Relaxed structures: amorphous Si61N39 at 2.836 g/cm³

A learned potential made each cell by melting and quenching, and DFT then relaxed it at 0 K.

A cell of the glass, at a fixed density (N38Si60), relaxed in r2SCAN+rVV10:
98
Lattice="10.9092 0 0 0 10.9092 0 0 0 10.9092" pbc="T T T"
Si 9.951 7.764 0.17
Si 6.791 6.186 0.281
N 2.576 9.282 0.546
Si 5.609 8.308 0.607
Si 7.911 10.407 0.727
Si 10.199 9.934 0.751
Si 2.77 0.05 0.943
Si 8.23 2.265 0.953
N 6.598 2.819 0.955
Si 4.98 2.259 1.064
Si 1.673 5.986 1.149
N 3.062 4.915 1.264
N 4.334 0.736 1.404
Si 9.726 4.988 1.354
N 6.591 9.501 1.405
N 6.204 5.519 1.812
N 4.43 7.776 1.776
Si 2.707 8.032 1.786
N 8.168 0.823 1.87
N 9.059 3.438 1.883
N 0.468 4.951 1.881
Si 8.847 6.945 2.075
Si 6.448 3.924 2.265
N 10.555 10.319 2.422
N 2.274 0.179 2.559
N 4.821 3.215 2.679
Si 5.348 6.701 2.747
Si 3.529 4.403 2.823
Si 9.142 0.19 3.105
Si 3.881 0.457 3.079
Si 6.532 9.482 3.166
N 1.994 8.589 3.3
Si 1.109 10.104 3.297
Si 8.945 3.082 3.571
Si 0.65 4.722 3.594
N 4.319 5.725 3.655
N 6.291 7.8 3.655
N 7.202 3.45 3.765
N 2.157 3.793 3.759
N 5.245 10.511 3.756
N 8.098 9.937 3.868
N 9.587 1.542 4.09
Si 10.033 7.108 4.133
N 0.719 6.332 4.243
N 10.046 4.179 4.287
N 3.608 1.318 4.565
Si 5.705 3.029 4.581
Si 1.962 7.451 4.619
N 0.646 10.593 4.857
Si 8.914 8.863 5.023
Si 2.569 2.659 5.068
Si 3.764 6.152 5.246
Si 7.074 7.514 5.194
Si 4.955 0.403 5.269
Si 10.722 1.154 5.358
N 6.055 1.668 5.615
N 1.102 2.236 5.912
Si 9.427 4.54 5.901
Si 4.096 4.048 6.089
N 1.883 8.382 6.082
Si 7.321 5.564 6.436
Si 1.015 9.811 6.351
N 4.662 10.11 6.447
N 4.384 7.306 6.453
Si 5.589 8.585 6.539
Si 10.348 6.414 6.722
Si 9.763 9.335 7.145
Si 6.56 2.196 7.242
Si 8.791 2.747 7.218
N 2.11 10.885 7.214
Si 2.864 7.575 7.271
Si 9.672 0.659 7.452
Si 1.387 1.519 7.494
Si 5.689 4.37 7.675
Si 3.608 10.381 7.781
Si 1.364 5.9 7.922
Si 8.613 6.435 8.208
N 2.331 2.579 8.437
Si 6.628 9.268 8.493
N 0.102 1.013 8.572
N 3.309 8.774 8.586
Si 6.023 0.617 8.801
N 4.245 0.558 8.943
Si 8.72 8.541 9.103
Si 1.414 3.93 9.172
Si 9.626 3.239 9.341
Si 4.852 8.037 9.396
Si 5.063 5.682 9.543
Si 8.129 0.599 9.65
Si 3.198 1.733 9.652
Si 0.629 0.045 9.924
Si 1.899 8.919 9.876
Si 0.927 6.847 10.017
Si 8.744 5.216 10.152
N 8.951 1.996 10.359
N 2.006 0.919 10.612
N 4.075 2.824 10.634
Si 3.363 4.414 10.555

A cell of the glass, at a fixed density (N40Si62), relaxed in r2SCAN+rVV10:
102
Lattice="11.0456 0 0 0 11.0456 0 0 0 11.0456" pbc="T T T"
Si 2.811 3.285 0.034
N 3.022 9.129 0.149
N 1.515 0.412 0.292
Si 6.351 1.091 0.32
Si 4.504 4.949 0.347
N 8.096 1.106 0.479
N 9.762 9.969 0.472
Si 8.912 2.605 0.668
N 5.988 4.114 0.702
Si 4.454 9.72 0.878
N 10.557 2.33 1.036
N 0.332 7.712 0.991
Si 10.524 6.24 1.212
N 0.802 5.13 1.283
Si 1.961 8.278 1.31
N 5.271 8.279 1.456
Si 7.029 8.355 1.549
Si 8.781 10.982 1.453
Si 10.759 9.153 1.628
Si 4.473 6.74 1.806
Si 2.038 0.116 1.898
N 5.889 1.588 1.946
N 7.459 10.029 1.996
N 3.756 10.886 2.01
N 8.263 3.421 2.053
N 2.774 6.968 2.104
Si 6.505 3.236 2.166
N 1.284 9.651 2.184
Si 1.937 5.45 2.571
Si 10.805 1.972 2.705
N 9.547 6.093 2.656
N 9.782 0.531 2.809
N 1.485 1.511 2.834
Si 4.874 0.667 2.99
N 3.137 4.165 3.075
N 9.887 8.867 3.079
Si 9.069 4.464 3.166
N 5.222 6.075 3.211
N 7.311 7.956 3.292
Si 9.069 7.476 3.567
Si 7.087 9.793 3.638
Si 2.577 2.586 3.681
N 10.451 3.439 3.655
N 4.068 1.763 4.043
Si 9.8 10.341 4.024
N 5.54 10.428 4.049
Si 4.486 4.789 4.109
N 1.122 5.595 4.091
Si 6.013 7.189 4.275
N 7.901 4.845 4.403
Si 6.643 3.581 4.492
Si 0.473 4.154 4.844
Si 4.67 9.026 4.8
N 8.23 10.24 4.777
Si 2.323 8.883 4.984
N 1.674 2.905 5.132
Si 1.851 6.651 5.3
N 9.074 7.246 5.261
Si 7.71 6.176 5.532
Si 0.404 10.008 5.506
Si 4.622 1.746 5.671
Si 8.3 2.266 5.815
Si 3.867 5.809 6.089
N 10.826 4.666 6.344
Si 7.941 10.969 6.334
Si 1.658 1.749 6.431
Si 10.156 8.059 6.426
N 0.589 0.388 6.499
N 3.288 1.141 6.497
Si 4.84 7.902 6.958
Si 0.435 6.193 7.086
Si 6.419 1.984 7.165
Si 9.648 3.73 7.256
Si 2.771 8.925 7.288
Si 7.39 5.701 7.746
Si 6.042 10.79 7.659
Si 3.722 10.968 7.67
N 1.467 2.516 7.94
Si 3.802 4.347 7.91
Si 9.203 9.679 7.863
Si 10.967 0.045 8.13
Si 5.978 3.961 8.215
N 8.942 5.06 8.224
Si 1.082 9.016 8.847
Si 0.027 2.535 8.906
Si 2.867 2.37 8.972
Si 6.151 7.347 8.996
N 3.153 0.579 9.17
Si 1.679 6.699 9.157
Si 4.07 6.144 9.402
Si 6.521 9.729 9.685
N 10.946 4.134 9.765
Si 9.362 4.732 9.853
Si 8.831 9.259 10.155
Si 2.262 10.441 10.167
Si 6.592 3.244 10.325
N 8.349 3.429 10.334
Si 1.223 4.864 10.605
Si 8.032 7.177 10.779
N 5.599 10.597 10.948
Si 0.838 1.954 11.028
N 9.372 6.021 10.982

A cell of the glass, at a fixed density (N38Si60), relaxed in r2SCAN+rVV10:
98
Lattice="10.9092 0 0 0 10.9092 0 0 0 10.9092" pbc="T T T"
Si 0.371 9.301 -0.001
Si 8.777 1.925 0.113
Si 1.748 5.374 0.113
Si 3.83 7.675 0.094
N 9.488 3.536 0.222
Si 6.732 8.203 0.685
Si 8.879 6.524 0.798
Si 1.657 7.564 0.877
N 7.895 9.473 0.94
Si 5.944 1.608 1.122
N 1.228 4.125 1.214
Si 9.433 8.704 1.205
N 7.232 6.623 1.303
Si 0.847 0.128 1.456
Si 2.888 1.017 1.626
N 8.815 1.022 1.621
Si 10.455 4.006 1.628
Si 4.759 3.738 1.699
Si 4.803 8.718 1.843
Si 7.455 10.834 1.915
N 9.795 5.62 1.97
Si 2.489 3.325 2.136
Si 6.403 5.452 2.273
Si 10.141 1.091 2.719
N 10.527 2.795 2.961
Si 7.506 3.488 2.965
N 9.62 8.386 2.965
Si 1.949 7.213 3.236
Si 9.925 6.714 3.341
Si 4.846 6.852 3.261
Si 3.891 10.486 3.266
N 3.289 6.099 3.442
N 7.402 10.128 3.513
N 2.125 3.661 3.823
Si 5.392 3.203 3.908
N 0.576 6.43 3.98
N 9.839 0.107 4.144
Si 8.928 9.543 4.084
Si 0.619 3.04 4.379
Si 2.463 9.1 4.525
Si 5.994 9.826 4.471
Si 3.127 4.835 4.611
Si 7.94 4.85 4.61
N 8.783 6.331 4.612
Si 4.609 1.142 4.778
N 0.959 1.521 5.153
N 4.656 4.244 5.199
Si 5.58 7.665 5.3
Si 0.053 0.101 5.444
N 10.803 4.144 5.549
N 1.105 9.654 5.503
N 5.781 0.157 5.646
Si 0.581 5.754 5.561
N 8.817 8.881 5.697
N 3.651 1.9 5.999
N 2.245 5.45 5.97
Si 8.983 7.191 6.111
N 7.289 4.663 6.172
Si 3.623 8.191 6.392
Si 2.063 1.572 6.517
Si 4.633 3.157 6.591
N 10.584 6.791 6.588
Si 6.429 6.08 6.81
N 9.105 2.535 7.068
Si 10.592 3.459 7.136
Si 1.618 9.174 7.144
N 10.273 10.896 7.062
Si 6.253 0.591 7.228
N 6.174 2.394 7.162
Si 7.612 3.382 7.232
Si 9 9.705 7.209
N 7.835 6.874 7.401
N 1.121 2.625 7.535
N 7.838 0.038 7.646
Si 2.728 5.234 7.623
N 3.778 3.817 7.895
Si 9.225 1.064 7.952
Si 0.095 7.68 8.07
Si 2.503 0.063 8.217
Si 4.612 6.332 8.312
N 9.45 8.518 8.433
N 10.393 4.511 8.48
Si 4.711 10.626 8.763
N 7.69 3.913 8.883
Si 0.804 5.59 8.945
Si 8.192 7.401 8.986
Si 1.73 2.186 9.141
Si 5.174 8.378 9.178
Si 3.934 3.156 9.564
Si 6.347 3.151 9.639
Si 9.135 4.491 9.649
N 9.569 1.135 9.663
N 6.79 8.025 9.822
N 8.918 6.153 10.031
Si 0.306 0.734 10.188
Si 4.1 5.297 10.595
Si 4.252 1.022 10.66
N 7.089 2.115 10.759

A cell of the glass, at a fixed density (N40Si62), relaxed in r2SCAN+rVV10:
102
Lattice="11.0456 0 0 0 11.0456 0 0 0 11.0456" pbc="T T T"
Si 5.091 10.729 0.027
Si 5.289 8.317 0.107
Si 9.373 4.925 0.401
N 9.227 6.662 0.423
N 4.167 7.018 0.401
Si 4.168 3.495 0.504
Si 10.153 10.716 0.548
Si 1.25 1.082 0.594
Si 7.448 1.196 0.726
Si 7.782 7.235 1.165
Si 0.786 3.932 1.301
N 8.852 0.439 1.507
Si 0.605 9.063 1.51
N 10.157 4.178 1.744
N 1.24 2.358 1.831
Si 6.478 5.29 1.841
Si 5.679 2.183 1.972
N 1.835 5.121 2.041
Si 4.215 7.084 2.141
N 5.4 8.282 2.074
Si 2.323 10.649 2.166
Si 4.725 0.036 2.307
Si 3.462 4.409 2.494
N 0.034 7.69 2.476
N 8.142 8.31 2.484
N 4.842 5.539 2.564
Si 1.285 6.52 2.909
N 2.801 7.4 3.116
Si 9.23 0.419 3.194
Si 9.559 3.442 3.208
Si 6.596 8.794 3.154
Si 7.169 3.664 3.319
Si 9.647 8.322 3.287
N 6.077 10.46 3.312
N 10.183 1.818 3.431
Si 0.851 1.859 3.453
N 10.128 9.98 3.482
N 1.541 0.268 3.611
N 0.717 5.946 4.429
Si 0.495 10.206 4.455
N 8.194 0.5 4.62
N 1.309 3.123 4.554
Si 3.075 3.424 4.672
Si 0.033 4.374 4.728
Si 2.805 8.105 4.717
N 6.624 8.054 4.739
Si 6.469 0.283 4.755
N 9.481 7.554 4.85
N 1.133 8.653 4.969
N 3.901 9.391 5.069
Si 6.947 4.749 5.392
Si 0.092 7.267 5.368
Si 4.569 1.609 5.468
Si 7.915 7.079 5.528
N 10.969 0.136 5.701
Si 5.455 8.831 5.773
Si 9.331 0.573 5.965
N 10.11 4.668 6.133
Si 3.339 10.756 6.103
N 6.261 10.305 6.166
N 9.51 2.202 6.441
Si 8.682 3.687 6.45
Si 3.585 6.897 6.57
Si 3.38 4.61 6.682
Si 1.163 0.367 6.872
N 0.371 6.833 6.998
N 5.102 7.708 7.043
Si 5.583 4.318 7.309
N 8.893 10.548 7.274
N 1.12 2.009 7.416
Si 10.438 5.538 7.553
Si 7.199 10.602 7.552
Si 5.472 2.03 7.672
Si 10.556 2.458 7.835
Si 1.771 7.366 7.868
N 7.003 1.224 8.01
Si 1.906 3.377 8.144
Si 8.555 6.867 8.098
N 8.317 3.716 8.184
Si 3.71 10.166 8.309
N 0.485 10.558 8.269
N 0.155 4.057 8.447
Si 5.274 8.47 8.679
N 6.835 9.372 8.666
Si 9.893 10.823 8.675
Si 7.243 5.046 8.779
Si 1.635 9.43 8.852
N 9.737 1.497 9.006
Si 8.117 2.172 8.964
Si 4.18 1.056 9.377
Si 2 6.134 9.826
Si 10.015 7.195 10.009
Si 0.243 4.684 10.13
N 9.307 10.049 10.125
Si 2.566 2.41 10.203
Si 7.599 9.571 10.207
Si 4.232 5.672 10.306
N 7.601 2.476 10.585
Si 1.086 8.113 10.587
Si 7.26 4.179 10.947
N 6.822 10.897 10.946
N 7.049 8.155 10.997

A cell of the glass, at a fixed density (N38Si60), relaxed in r2SCAN+rVV10:
98
Lattice="10.9092 0 0 0 10.9092 0 0 0 10.9092" pbc="T T T"
Si 2.009 1.447 0.163
Si 8.937 0.024 0.477
Si 8.363 8.632 0.497
N 0.993 8.84 0.614
N 1.241 4.591 0.723
N 4.948 6.003 0.7
Si 10.722 5.64 0.848
N 9.033 5.281 0.899
Si 3.999 7.38 1.035
Si 9.353 2.107 1.556
Si 7.106 2.662 1.583
N 2.619 6.765 1.806
Si 1.271 7.818 1.991
N 3.743 4.043 2.059
Si 5.212 5.013 2.102
Si 2.303 5.051 2.051
Si 5.193 10.001 2.128
N 6.795 4.327 2.193
N 0.009 6.651 2.196
Si 3.986 2.334 2.257
N 4.816 8.265 2.269
Si 8.25 5.268 2.47
Si 10.331 0.256 2.617
Si 1.744 1.109 2.567
Si 8.478 8.349 2.84
N 7.795 6.761 3.321
N 1.16 8.737 3.401
N 9.538 4.665 3.544
Si 7.095 10.129 3.477
Si 3.544 10.858 3.51
N 1.532 5.003 3.612
N 4.961 5.792 3.622
Si 10.902 5.777 3.679
Si 7.164 1.512 3.808
Si 4.731 7.465 3.784
Si 10.457 8.59 4.108
Si 4.886 1.636 4.501
Si 2.383 9.123 4.528
Si 1.698 2.043 4.714
Si 2.381 4.189 4.878
N 10.692 6.993 4.859
N 3.404 7.79 4.851
Si 4.736 4.707 5.033
Si 7.26 6.528 5.01
Si 9.235 3.808 5.052
N 5.84 7.678 5.217
Si 10.374 1.718 5.629
Si 6.491 9.385 5.637
Si 10.85 10.261 5.705
Si 7.003 4.269 5.777
N 1.587 9.602 5.999
Si 7.942 1.103 6.104
N 8.354 7.081 6.236
N 10.119 4.766 6.308
Si 9.985 6.502 6.312
Si 4.305 7.367 6.269
Si 3.403 1.784 6.46
N 1.939 4.594 6.535
Si 5.335 0.189 6.58
N 4.412 5.685 6.551
N 3.607 0.208 7.16
N 0.055 2.295 7.229
Si 0.487 3.976 7.193
Si 7.861 8.358 7.337
Si 2.65 9.701 7.372
Si 3.349 4.711 7.531
Si 9.402 10.007 7.472
N 3.868 8.394 7.559
N 3.836 3 7.662
Si 7.673 2.891 7.768
N 10.683 7.016 7.797
Si 9.791 2.234 8.533
Si 0.045 8.672 8.456
Si 6.088 0.247 8.742
N 1.642 9.393 8.75
N 0.567 4.422 8.878
Si 10.423 5.808 9.033
Si 8.395 0.42 9.064
Si 4.616 8.321 9.149
N 3.187 5.273 9.208
N 5.602 6.919 9.22
Si 4.264 2.689 9.353
Si 7.304 7.343 9.513
N 5.381 9.78 9.57
N 5.152 1.296 9.813
N 5.371 3.951 9.798
Si 4.803 5.535 9.949
Si 6.991 3.354 10.038
Si 1.904 4.302 10.019
Si 8.358 5.289 10.133
N 2.729 2.761 10.191
N 0.043 6.618 10.412
Si 2.195 9.342 10.408
N 3.532 8.224 10.516
Si 10.625 1.535 10.58
Si 10.499 8.282 10.631
Si 4.638 10.829 10.794
N 2.888 10.886 10.763

A cell of the glass, at a fixed density (N40Si62), relaxed in r2SCAN+rVV10:
102
Lattice="11.0456 0 0 0 11.0456 0 0 0 11.0456" pbc="T T T"
Si 0.099 5.629 0.021
N 6.912 7.428 0.054
Si 5.585 0.552 0.364
Si 2.288 5.12 0.387
N 5.716 9.897 0.467
Si 10.257 7.624 0.638
N 8.779 1.237 0.786
Si 3.786 6.952 0.763
Si 8.476 2.963 0.887
N 5.111 3.56 0.884
Si 5.391 5.263 0.918
N 1.892 0.505 1.139
Si 1.274 8.279 1.375
Si 10.359 4.06 1.482
Si 0.699 1.742 1.585
Si 4.779 8.969 1.596
Si 7.019 7.217 1.857
N 5.592 1.074 2.044
Si 9.752 0.701 2.104
Si 5.864 2.752 2.235
N 2.265 4.951 2.161
N 6.464 5.618 2.225
Si 2.113 10.251 2.262
N 7.551 3.003 2.356
Si 2.455 6.661 2.609
Si 9.125 7.581 2.642
N 3.833 10.051 2.556
N 5.866 8.242 2.704
Si 1.009 4.091 2.945
N 1.246 2.433 3.123
Si 4.715 0.31 3.332
Si 9.077 9.832 3.297
Si 9.585 5.416 3.448
Si 8.444 2.019 3.532
N 5.324 3.5 3.688
N 1.386 10.784 3.726
Si 6.07 5.071 3.826
N 3.58 1.384 4.012
Si 1.899 1.299 4.191
N 0.276 5.19 4.237
Si 5.518 7.89 4.4
Si 7.537 0.081 4.523
N 4.917 6.186 4.54
Si 1.244 6.702 4.589
Si 10.997 10.214 4.553
N 5.776 0.142 4.735
Si 4.231 2.77 4.761
N 3.044 3.946 5.157
Si 7.927 4.971 5.178
Si 9.201 3.077 5.425
Si 7.449 8.57 5.603
Si 3.782 5.469 5.65
N 1.362 1.735 5.771
Si 10.93 4.535 5.913
N 2.372 6.376 5.875
Si 0.163 8.353 5.938
Si 4.236 8.955 6.071
Si 0.002 0.779 6.205
N 4.726 2.253 6.333
Si 1.803 3.349 6.273
Si 5.346 0.63 6.42
Si 8.236 0.261 6.703
N 9.515 1.76 6.684
Si 8.095 6.664 6.689
Si 2.298 7.898 6.746
N 4.631 5.008 7.119
N 4.324 10.421 7.09
Si 10.335 6.367 7.237
N 6.765 0.921 7.409
Si 9.827 9.639 7.408
Si 6.117 8.052 7.493
N 0.202 10.816 7.55
Si 4.284 3.372 7.585
N 2.554 3.291 7.81
Si 4.992 6.225 8.317
Si 9.57 2.361 8.386
N 8.011 3.054 8.656
N 10.958 3.386 8.743
Si 4.18 9.536 8.71
Si 6.617 2.005 8.782
Si 3.032 7.466 8.866
N 5.905 9.095 8.933
N 5.179 2.991 9
Si 10.284 5.019 9.105
Si 0.232 0.253 9.171
Si 1.601 2.99 9.197
N 9.668 0.942 9.323
N 1.497 1.332 9.613
Si 9.786 8.972 9.81
Si 8.172 4.312 9.896
N 3.051 10.114 9.943
N 0.285 9.827 10.031
Si 6.492 5.936 10.142
N 6.776 1.067 10.222
Si 1.801 8.912 10.258
Si 8.403 0.455 10.414
N 2.701 3.717 10.439
Si 6.754 9.036 10.429
N 8.329 9.796 10.376
Si 4.294 2.96 10.54
Si 2.656 0.572 10.656
N 4.167 1.29 10.768
